Relaxed structures from a DFT study of an O vacancy near the interface of Al2O3 on Ga-terminated GaAs(001)

They can include metastable forms and reference structures, such as a clean host or a free molecule. Learned potentials proposed many of the starting structures, and made any amorphous part.

A reaction's end (Al56As48Ga56H4O94, charge +2), relaxed in r2SCAN:
258
Lattice="11.3358 0 0 0 11.3358 0 -0.0466 0.1965 31.2178" pbc="T T T"
Ga 8.665 8.693 0.154
Ga 2.576 8.815 0.227
Ga 8.16 2.738 0.252
O 1.711 4.078 0.279
Ga 5.789 5.505 0.31
Ga 0.132 11.248 0.302
Ga 5.271 0.467 0.489
Ga 2.862 2.896 0.983
As 9.816 4.287 1.374
As 1.258 7.148 1.466
As 7.062 7.264 1.481
As 4.101 10.052 1.703
As 9.896 10.055 1.734
As 1.336 1.323 1.912
As 6.966 1.46 1.877
As 4.368 4.442 1.946
Ga 8.46 5.738 2.897
Ga 11.221 2.965 2.971
Ga 2.69 5.841 3.019
Ga 11.297 8.531 3.037
Ga 5.611 8.603 2.99
Ga 8.452 0.041 3.185
Ga 5.701 2.968 3.317
Ga 2.786 11.341 3.29
As 1.325 4.349 4.435
As 9.848 7.123 4.43
As 4.161 7.224 4.449
As 9.848 1.562 4.495
As 6.999 9.957 4.52
As 4.201 1.51 4.6
As 7.136 4.434 4.555
As 1.321 9.919 4.573
Ga 11.258 0.099 5.9
Ga 2.735 2.95 5.924
Ga 11.266 5.749 5.891
Ga 5.59 5.803 5.881
Ga 8.445 8.534 5.897
Ga 5.626 0.075 5.969
Ga 8.475 2.953 5.961
Ga 2.786 8.572 5.965
As 1.337 1.503 7.336
As 7.039 1.528 7.345
As 4.189 4.367 7.305
As 1.347 7.156 7.338
As 7.006 7.17 7.343
As 9.85 9.996 7.302
As 9.88 4.354 7.365
As 4.186 10.008 7.364
Ga 8.46 0.087 8.738
Ga 2.764 0.091 8.774
Ga 5.596 2.942 8.753
Ga 11.268 2.914 8.776
Ga 8.423 5.748 8.771
Ga 2.783 5.763 8.755
Ga 5.605 8.596 8.777
Ga 11.276 8.604 8.755
As 1.369 4.335 10.136
As 7.037 10.031 10.142
As 4.192 1.511 10.161
As 9.849 1.492 10.183
As 7.009 4.337 10.198
As 4.168 7.198 10.181
As 9.841 7.188 10.152
As 1.354 10.011 10.202
Ga 11.292 5.768 11.54
Ga 5.635 0.099 11.583
Ga 11.284 0.109 11.638
Ga 2.749 2.914 11.573
Ga 8.41 2.876 11.629
Ga 5.59 5.791 11.608
Ga 8.427 8.611 11.582
Ga 2.769 8.6 11.667
As 4.143 4.345 12.945
As 9.902 4.318 12.914
As 1.366 1.542 13.04
As 1.336 7.124 13.021
As 6.974 7.263 12.996
As 4.255 10.04 13.016
As 9.842 10.009 13.007
As 6.992 1.467 13.081
Ga 8.484 5.781 14.229
Ga 2.905 0.186 14.429
Ga 5.489 2.948 14.408
Ga 11.296 3.01 14.477
Ga 2.754 5.652 14.489
Ga 11.242 8.593 14.463
Ga 8.42 11.324 14.507
Ga 5.573 8.625 14.572
As 7 4.448 15.55
H 1.234 7.139 15.574
As 1.534 10.009 15.732
As 9.867 1.496 15.791
As 9.789 7.066 15.805
As 4.065 7.191 15.855
As 4.099 1.673 15.981
As 1.253 4.382 16.032
As 7.064 9.97 16.076
H 1.407 7.354 16.278
Ga 8.238 2.922 16.894
Ga 0.197 0.202 17
Ga 5.638 5.794 17.057
Ga 5.823 0.442 17.236
Ga 8.168 8.009 17.354
Ga 2.314 2.747 17.628
Ga 0.143 6.262 17.6
Ga 2.894 8.837 17.616
O 7.009 1.8 17.865
H 4.993 4.716 17.984
O 6.672 7.106 17.972
O 1.274 1.219 18.202
O 11.227 10.326 18.401
O 8.708 3.709 18.459
O 4.448 8.494 18.594
O 4.808 11.292 18.699
Al 11.041 8.625 18.788
O 9.325 8.042 18.886
O 2.823 3.877 19.01
O 11.258 5.04 18.969
O 2.414 9.998 19.175
Al 7.551 2.433 19.5
Al 5.831 7.608 19.564
Al 1.141 11.255 19.567
Al 10.036 3.849 19.696
Al 4.13 9.781 19.82
Al 5.218 0.839 20.136
O 6.388 3.779 20.067
Al 4.379 4.06 20.095
Al 1.383 4.729 20.16
O 4.877 6.053 20.167
O 6.931 0.78 20.313
O 9.149 2.287 20.289
O 1.862 6.611 20.254
O 0.354 3.137 20.368
O 7.317 6.889 20.438
O 6.101 9.328 20.424
Al 8.842 7.69 20.626
O -0.024 8.577 20.56
O 4.344 2.26 20.726
O 10.896 11.262 20.738
Al 7.253 5.169 20.825
O 9.055 4.889 20.874
O 1.869 0.84 21.014
Al 3.45 6.696 21.034
O 3.891 8.438 21.124
O 8.736 9.365 21.153
Al 7.338 10.517 21.218
O 4.309 11.038 21.192
O 3.06 4.668 21.276
Al 9.747 1.113 21.35
Al 0.561 7.06 21.414
Al 10.417 9.788 21.587
Al 0.907 2.169 21.682
O 0.326 5.276 21.674
Al 3.389 1.193 21.854
O 9.895 7.12 22.047
O 8.564 0.253 22.227
Al 5.036 9.255 22.284
Al 10.003 5.239 22.41
O 6.756 5.184 22.53
O 10.776 1.81 22.627
O 2.186 2.713 22.813
O 3.547 6.566 22.902
O 6.473 10.322 22.851
Al 2.97 4.47 23.035
O 1.05 7.676 23.014
O 6.053 7.857 23.037
O 6.676 2.094 23.267
O 9.031 3.832 23.318
Al 5.388 6.173 23.332
O 10.77 9.69 23.315
O 3.997 0.829 23.478
Al 7.238 3.775 23.517
O 4.619 4.373 23.616
O 3.723 9.389 23.597
Al 7.666 0.336 23.768
Al 10.652 7.607 23.841
Al 2.639 7.91 23.81
Al 9.85 2.433 24.011
O 10.639 5.812 24.037
Al 7.158 8.84 24.099
O 1.501 0.676 24.289
Al 5.345 1.601 24.29
Al 0.387 10.658 24.479
Al 3.087 10.879 24.473
Al 1.548 2.554 24.627
O 2.026 4.423 24.56
O 8.26 10.176 24.567
O 8.78 7.795 24.684
O 8.764 1.382 24.852
O 11.166 3.067 24.964
O 1.769 9.668 25.019
O 5.291 6.274 25.084
O 6.43 0.482 25.224
O 6.809 4.198 25.158
Al 4.997 4.443 25.408
Al 10.869 4.785 25.409
O 4.678 2.636 25.519
O 2.32 7.165 25.477
Al 9.485 9.374 25.52
O 11.022 8.165 25.577
O 6.119 8.941 25.624
O 10.614 10.769 25.832
Al 2.244 5.444 26.021
O 3.992 11.376 25.955
Al 1.336 8.449 26.246
O 9.389 5.114 26.338
Al 5.85 7.322 26.348
Al 7.794 1.144 26.431
O 2.036 2.294 26.388
Al 5.655 10.506 26.382
Al 8.961 7.079 26.509
Al 3.711 1.717 26.614
Al 7.6 4.556 26.709
O 3.751 4.848 26.659
O 0.627 5.217 26.746
O 7.337 6.489 26.819
O 7.929 2.776 27.051
O 8.87 8.894 27.104
O 4.606 7.214 27.589
Al 10.547 11.084 27.56
O 6.68 11.485 27.627
O 9.079 0.674 27.815
Al 0.872 2.291 27.786
O 6.059 4.513 27.809
O 2.096 9.003 27.766
O 4.843 9.818 27.862
O 0.711 0.545 28.031
O 10.684 3.152 27.999
O 9.954 6.902 28
Al 10.412 5.16 28.103
O 4.361 1.67 28.229
Al 4.519 5.519 28.268
Al 9.023 2.649 28.438
Al 3.755 8.522 28.401
O 11.014 9.688 28.511
O 8.649 4.503 28.774
Al 9.664 8.535 28.761
Al 4.848 11.303 28.774
Al 1.433 10.345 28.915
O 1.862 2.821 29.144
O 3.08 5.334 29.176
Al 7.702 11.447 29.222
Al 6.97 4.862 29.291
O 3.037 11.275 29.304
Al 3.146 1.705 29.54
O 0.119 5.341 29.585
O 5.718 6.055 29.727
O 8.431 9.833 29.718
Al 1.725 4.557 29.814
O 8.294 1.839 29.889
O 3.526 8.452 30.084
O 6.019 11.441 30.098
H 10.772 0.963 30.4
O 9.788 7.716 30.475
O 1.175 10.134 30.705
O 6.899 4.221 30.93
O 3.942 1.964 31.07
Ga 10.861 6.253 31.125

A reaction's end (Al56As48Ga56H4O94, charge +2), relaxed in r2SCAN:
258
Lattice="11.3358 0 0 0 11.3358 0 -0.0466 0.1965 31.2178" pbc="T T T"
Ga 8.664 8.691 0.176
Ga 8.165 2.736 0.274
O 1.771 4.109 0.254
Ga 5.79 5.486 0.339
Ga 2.572 8.813 0.254
Ga 0.125 11.245 0.326
Ga 5.269 0.466 0.51
Ga 2.869 2.904 0.998
As 9.816 4.28 1.394
As 1.262 7.139 1.485
As 7.06 7.253 1.488
As 4.102 10.047 1.717
As 9.895 10.047 1.752
As 1.337 1.329 1.914
As 6.971 1.448 1.887
As 4.376 4.43 1.98
Ga 8.456 5.726 2.919
Ga 11.219 2.95 2.997
Ga 2.693 5.829 3.047
Ga 5.607 8.59 3.006
Ga 11.296 8.519 3.058
Ga 8.449 0.027 3.207
Ga 5.706 2.949 3.345
Ga 2.78 11.338 3.299
As 9.848 7.105 4.449
As 9.849 1.544 4.514
As 1.328 4.329 4.456
As 4.164 7.211 4.471
As 6.998 9.937 4.537
As 4.203 1.489 4.62
As 7.139 4.418 4.578
As 1.323 9.909 4.588
Ga 11.258 0.078 5.911
Ga 2.736 2.926 5.936
Ga 11.265 5.725 5.9
Ga 5.59 5.782 5.893
Ga 8.441 8.512 5.906
Ga 5.623 0.053 5.981
Ga 8.477 2.932 5.974
Ga 2.785 8.559 5.975
As 4.19 4.343 7.324
As 9.85 9.972 7.316
As 1.339 1.476 7.356
As 7.042 1.5 7.363
As 9.883 4.326 7.386
As 1.349 7.131 7.35
As 7.007 7.146 7.363
As 4.192 9.982 7.388
Ga 8.458 0.056 8.738
Ga 5.592 2.911 8.746
Ga 11.273 8.571 8.744
Ga 2.764 0.063 8.774
Ga 11.266 2.881 8.777
Ga 2.781 5.738 8.75
Ga 8.422 5.717 8.767
Ga 5.612 8.571 8.783
As 1.365 4.308 10.146
As 9.853 1.446 10.204
As 4.197 1.478 10.178
As 7.006 4.302 10.207
As 4.175 7.165 10.197
As 9.838 7.158 10.164
As 1.354 9.967 10.207
As 7.052 9.995 10.171
Ga 2.753 2.89 11.547
Ga 11.279 5.73 11.517
Ga 8.395 2.83 11.602
Ga 5.598 5.759 11.593
Ga 2.773 8.567 11.646
Ga 8.441 8.575 11.588
Ga 5.638 11.396 11.571
Ga 11.28 11.379 11.622
As 4.138 4.323 12.95
As 9.882 4.282 12.907
As 1.381 1.481 13.014
As 1.32 7.092 13.026
As 6.984 7.224 13.025
As 4.257 9.998 13.028
As 6.991 1.422 13.096
As 9.877 9.933 13.064
Ga 8.46 5.718 14.215
Ga 2.909 0.15 14.393
Ga 5.491 2.921 14.369
Ga 11.258 2.902 14.365
Ga 2.743 5.676 14.415
Ga -0.022 8.521 14.475
Ga 8.42 11.27 14.485
Ga 5.555 8.574 14.56
As 6.974 4.411 15.573
As 9.864 1.455 15.78
As 9.778 7.025 15.834
As 1.557 9.983 15.762
As 1.352 4.206 15.901
As 4.016 7.126 15.884
As 4.13 1.623 15.97
As 7.057 9.924 16.088
Ga 8.232 2.874 16.858
Ga 0.215 0.213 16.984
Ga 5.614 5.747 17.073
Ga 5.83 0.407 17.214
Ga 11.248 5.643 17.191
Ga 8.129 8.004 17.35
Ga 2.984 8.846 17.478
Ga 2.403 2.665 17.576
O 7.002 1.786 17.867
H 4.973 4.66 18.048
O 6.657 7.061 17.992
H 0.601 7.657 18.005
O 1.318 1.201 18.208
O 8.737 3.698 18.412
O 11.187 10.402 18.425
O 4.455 8.517 18.573
O 4.773 11.316 18.688
Al 10.952 8.729 18.809
O 11.282 4.979 18.9
O 9.312 8.033 18.889
O 2.757 3.852 19.011
O 2.386 9.913 19.239
Al 7.529 2.446 19.479
Al 5.837 7.65 19.556
Al 1.154 11.248 19.564
Al 9.994 3.838 19.686
Al 4.165 9.82 19.792
H 2.035 7.947 19.893
O 6.403 3.811 20.048
Al 4.384 4.125 20.014
Al 5.205 0.887 20.105
Al 1.343 4.538 20.107
O 4.872 6.048 20.165
O 6.913 0.823 20.314
O 9.101 2.332 20.315
O 1.94 7.061 20.303
O 6.149 9.385 20.335
O 0.289 3.09 20.428
O 7.298 6.919 20.464
Al 8.823 7.722 20.627
O 11.263 8.663 20.575
O 4.328 2.322 20.698
O 9.067 4.931 20.841
Al 7.253 5.193 20.822
O 10.892 11.33 20.76
O 1.889 0.826 21.019
Al 3.526 6.721 21.113
O 4.019 8.446 21.108
O 2.952 4.819 21.218
O 8.72 9.39 21.154
Al 7.321 10.548 21.19
O 4.328 11.076 21.175
Al 9.721 1.163 21.361
O 0.355 5.388 21.498
Al 0.482 7.169 21.454
Al 10.366 9.875 21.619
Al 0.886 2.089 21.72
Al 3.409 1.223 21.839
O 9.903 7.142 22.041
O 8.563 0.256 22.217
Al 5.051 9.289 22.32
Al 10.027 5.26 22.366
O 6.77 5.202 22.529
O 10.756 1.803 22.662
O 2.175 2.755 22.776
O 6.473 10.348 22.835
O 3.553 6.616 22.932
Al 2.951 4.509 23.014
O 1.037 7.707 23.04
O 6.07 7.879 23.045
O 6.679 2.112 23.26
O 9.048 3.848 23.284
O 10.766 9.726 23.324
Al 5.413 6.193 23.351
O 3.997 0.862 23.464
Al 7.254 3.789 23.512
O 4.607 4.411 23.58
O 3.716 9.422 23.585
Al 7.667 0.344 23.767
Al 10.633 7.616 23.874
Al 2.621 7.959 23.854
Al 9.845 2.457 24.032
O 10.685 5.803 23.983
Al 7.175 8.843 24.117
O 1.503 0.703 24.27
Al 5.352 1.61 24.29
O 2.024 4.454 24.546
Al 0.388 10.683 24.487
Al 3.087 10.914 24.468
Al 1.554 2.59 24.633
O 8.271 10.183 24.558
O 8.799 7.802 24.675
O 8.763 1.39 24.846
O 11.17 3.093 24.961
O 1.773 9.679 25.011
O 6.816 4.219 25.145
O 5.301 6.291 25.089
O 6.433 0.489 25.212
Al 5.004 4.457 25.4
Al 10.872 4.811 25.403
O 4.673 2.656 25.501
O 2.317 7.19 25.495
Al 9.492 9.394 25.536
O 11.024 8.178 25.586
O 6.123 8.958 25.625
O 10.624 10.784 25.842
O 3.996 11.403 25.94
Al 2.243 5.463 26.038
O 9.386 5.148 26.305
Al 1.33 8.474 26.27
Al 7.801 1.145 26.438
O 2.036 2.315 26.381
Al 5.853 7.339 26.359
Al 5.659 10.525 26.396
Al 8.959 7.092 26.529
Al 3.715 1.741 26.618
O 3.756 4.857 26.632
Al 7.601 4.57 26.72
O 0.621 5.239 26.735
O 7.336 6.506 26.819
O 7.927 2.784 27.029
O 8.865 8.9 27.103
O 4.61 7.234 27.588
Al 10.555 11.105 27.576
O 6.704 11.483 27.614
O 9.092 0.699 27.802
Al 0.869 2.31 27.791
O 6.04 4.525 27.785
O 2.096 9.027 27.772
O 4.827 9.838 27.858
O 0.718 0.564 28.033
O 10.675 3.171 27.988
O 9.953 6.916 28.005
Al 10.399 5.172 28.117
O 4.356 1.671 28.231
Al 4.495 5.537 28.262
Al 9.014 2.651 28.429
Al 3.748 8.53 28.411
O 11.014 9.697 28.504
O 8.612 4.519 28.721
Al 9.659 8.55 28.785
Al 4.812 11.301 28.806
Al 1.429 10.354 28.942
O 1.872 2.851 29.129
O 2.979 5.428 29.054
Al 7.689 11.452 29.238
Al 6.933 4.843 29.29
O 3.019 11.296 29.318
Al 3.14 1.726 29.554
O 0.086 5.335 29.6
O 5.648 5.998 29.737
O 8.433 9.84 29.718
Al 1.712 4.593 29.798
O 8.281 1.848 29.877
O 3.525 8.489 30.088
O 6.01 11.441 30.096
H 10.769 0.939 30.399
O 9.785 7.722 30.479
O 1.167 10.127 30.717
O 6.911 4.218 30.927
O 3.954 1.975 31.07
Ga 10.854 6.256 31.158

A reaction's end (Al56As48Ga56H4O94, charge +2), relaxed in r2SCAN:
258
Lattice="11.3358 0 0 0 11.3358 0 -0.0466 0.1965 31.2178" pbc="T T T"
Ga 8.661 8.692 0.173
Ga 8.167 2.733 0.271
O 1.758 4.097 0.259
Ga 5.792 5.482 0.339
Ga 2.574 8.813 0.255
Ga 0.124 11.242 0.325
Ga 5.27 0.465 0.511
Ga 2.865 2.9 1.002
As 9.814 4.28 1.393
As 1.261 7.139 1.484
As 7.058 7.252 1.487
As 4.101 10.047 1.719
As 9.891 10.046 1.752
As 1.333 1.324 1.916
As 6.97 1.449 1.887
As 4.372 4.43 1.978
Ga 8.452 5.725 2.916
Ga 11.216 2.949 2.994
Ga 2.689 5.828 3.045
Ga 5.604 8.588 3.005
Ga 11.293 8.518 3.055
Ga 8.446 0.026 3.205
Ga 5.703 2.949 3.342
Ga 2.776 11.336 3.3
As 9.844 7.105 4.446
As 9.844 1.544 4.514
As 1.323 4.328 4.454
As 4.159 7.21 4.471
As 6.994 9.936 4.536
As 4.199 1.49 4.618
As 7.135 4.418 4.577
As 1.317 9.907 4.588
Ga 11.252 0.077 5.91
Ga 2.731 2.926 5.933
Ga 11.258 5.723 5.894
Ga 5.585 5.781 5.891
Ga 8.437 8.51 5.904
Ga 5.617 0.052 5.977
Ga 8.47 2.931 5.972
Ga 2.778 8.558 5.973
As 4.184 4.342 7.323
As 1.34 7.128 7.347
As 9.843 9.971 7.316
As 1.333 1.477 7.354
As 7.034 1.499 7.361
As 9.874 4.328 7.383
As 7.001 7.146 7.362
As 4.185 9.983 7.385
Ga 8.448 0.055 8.734
Ga 5.583 2.907 8.745
Ga 2.773 5.74 8.745
Ga 11.264 8.566 8.741
Ga 2.758 0.064 8.771
Ga 11.259 2.885 8.771
Ga 8.413 5.715 8.766
Ga 5.606 8.572 8.779
As 1.36 4.309 10.144
As 4.188 1.476 10.181
As 9.842 1.452 10.195
As 6.994 4.301 10.208
As 4.167 7.166 10.192
As 9.824 7.159 10.166
As 1.35 9.959 10.2
As 7.039 9.999 10.171
Ga 2.742 2.891 11.547
Ga 11.275 5.734 11.51
Ga 8.381 2.826 11.601
Ga 5.578 5.755 11.591
Ga 2.779 8.573 11.647
Ga 8.419 8.572 11.588
Ga 5.625 11.394 11.579
Ga 11.268 11.375 11.595
As 9.879 4.281 12.898
As 1.379 1.453 12.993
As 4.124 4.318 12.962
As 1.32 7.097 13.018
As 6.943 7.232 13.025
As 9.856 9.951 13.04
As 6.974 1.426 13.104
As 4.254 10.002 13.051
Ga 8.43 5.719 14.174
Ga 11.23 2.841 14.321
Ga 2.9 0.153 14.418
Ga 5.482 2.927 14.393
Ga 2.759 5.709 14.423
Ga 0.025 8.604 14.424
Ga 8.399 11.266 14.485
Ga 5.516 8.56 14.608
As 6.975 4.431 15.58
As 9.776 7.101 15.736
As 9.834 1.448 15.78
As 1.568 9.988 15.783
As 1.378 4.097 15.861
As 4.125 1.627 16.003
As 3.958 7.147 15.954
As 7.067 9.914 16.108
Ga 11.128 5.497 16.845
Ga 8.194 2.856 16.865
Ga 0.197 0.209 16.972
Ga 5.606 5.775 17.076
Ga 5.813 0.379 17.24
Ga 8.19 7.994 17.369
Ga 2.415 2.676 17.652
Ga 2.747 8.751 17.67
O 6.987 1.767 17.886
O 6.669 7.114 17.976
H 0.972 7.901 18.016
H 5.041 4.681 18.072
O 1.264 1.244 18.197
O 8.719 3.658 18.428
O 11.15 10.425 18.433
O 4.368 8.48 18.63
O 10.93 5.278 18.747
O 4.787 11.274 18.718
O 9.517 7.862 18.893
Al 11.118 8.745 18.852
O 2.809 3.924 19.014
H 10.387 6.066 18.956
O 2.348 10.024 19.219
Al 7.528 2.415 19.501
Al 5.825 7.651 19.549
Al 1.125 11.317 19.565
Al 9.961 3.817 19.709
Al 4.065 9.806 19.819
Al 5.204 0.836 20.14
O 6.415 3.802 20.073
Al 4.435 4.091 20.064
O 0.357 3.286 20.236
Al 1.543 4.77 20.24
O 4.911 6.082 20.196
O 6.92 0.788 20.333
O 9.127 2.297 20.317
O 1.894 6.622 20.253
O 7.338 6.933 20.42
O 6.091 9.342 20.428
Al 8.873 7.7 20.626
O 0.036 8.64 20.607
O 4.356 2.291 20.695
O 9.064 4.94 20.839
Al 7.24 5.218 20.821
O 10.919 11.302 20.777
O 1.861 0.968 20.952
Al 3.488 6.743 21.056
O 8.767 9.397 21.057
O 3.868 8.478 21.155
Al 7.34 10.521 21.208
O 4.269 11.069 21.201
O 3.108 4.685 21.294
Al 9.745 1.125 21.368
Al 0.599 7.115 21.433
Al 0.893 2.286 21.607
O 0.318 5.326 21.598
Al 10.42 9.828 21.61
Al 3.371 1.256 21.847
O 9.911 7.153 22.044
O 8.589 0.233 22.232
Al 5.041 9.289 22.289
Al 10.004 5.279 22.405
O 6.773 5.226 22.526
O 10.775 1.936 22.561
O 2.171 2.772 22.777
O 6.484 10.348 22.838
O 3.563 6.58 22.917
O 1.078 7.692 23.032
O 6.063 7.885 23.041
Al 3.022 4.508 23.07
O 6.685 2.123 23.261
O 9.029 3.88 23.289
O 10.776 9.699 23.327
Al 5.414 6.201 23.358
O 3.988 0.892 23.471
Al 7.235 3.808 23.519
O 4.666 4.393 23.637
O 3.744 9.422 23.612
Al 7.674 0.349 23.769
Al 2.661 7.944 23.841
Al 10.665 7.633 23.861
Al 9.851 2.485 23.993
O 10.674 5.829 24.013
Al 7.165 8.851 24.123
O 1.494 0.699 24.26
Al 5.356 1.628 24.296
Al 0.398 10.671 24.493
Al 3.097 10.915 24.47
Al 1.551 2.579 24.617
O 2.05 4.446 24.564
O 8.271 10.189 24.565
O 8.798 7.81 24.683
O 8.788 1.401 24.821
O 11.173 3.104 24.939
O 1.786 9.689 25.022
O 5.312 6.304 25.102
O 6.445 0.5 25.21
O 6.847 4.238 25.161
Al 10.884 4.818 25.409
O 4.71 2.66 25.538
Al 5.044 4.465 25.452
O 2.336 7.188 25.491
Al 9.494 9.393 25.534
O 11.039 8.185 25.582
O 6.13 8.965 25.637
O 10.624 10.785 25.838
O 4.007 11.411 25.941
Al 2.257 5.464 26.044
O 9.404 5.149 26.321
Al 1.348 8.472 26.264
Al 7.818 1.149 26.428
O 2.04 2.309 26.371
Al 5.868 7.348 26.374
Al 5.665 10.535 26.399
Al 8.971 7.098 26.527
Al 3.721 1.745 26.622
Al 7.629 4.575 26.734
O 3.764 4.864 26.656
O 0.636 5.238 26.742
O 7.35 6.513 26.837
O 7.94 2.784 27.027
O 8.877 8.906 27.107
O 4.62 7.24 27.601
Al 10.562 11.103 27.571
O 6.716 11.488 27.611
O 9.103 0.703 27.799
Al 0.876 2.309 27.784
O 6.045 4.529 27.779
O 2.101 9.024 27.776
O 4.831 9.846 27.861
O 0.725 0.564 28.03
O 10.683 3.172 27.986
O 9.967 6.921 28.005
Al 10.409 5.176 28.114
O 4.354 1.67 28.239
Al 4.498 5.545 28.276
Al 9.025 2.646 28.426
Al 3.754 8.537 28.415
O 11.018 9.702 28.511
O 8.614 4.518 28.719
Al 9.666 8.552 28.785
Al 4.808 11.303 28.813
Al 1.43 10.353 28.943
O 1.875 2.853 29.125
O 2.991 5.429 29.084
Al 7.691 11.452 29.233
Al 6.937 4.84 29.288
O 3.018 11.295 29.327
Al 3.137 1.726 29.558
O 0.089 5.335 29.602
O 5.658 6 29.739
O 8.434 9.841 29.719
Al 1.714 4.59 29.804
O 8.287 1.847 29.876
O 3.534 8.494 30.093
O 6.012 11.444 30.097
H 10.772 0.938 30.398
O 9.785 7.722 30.481
O 1.167 10.124 30.72
O 6.91 4.212 30.925
O 3.951 1.973 31.075
Ga 10.853 6.257 31.157
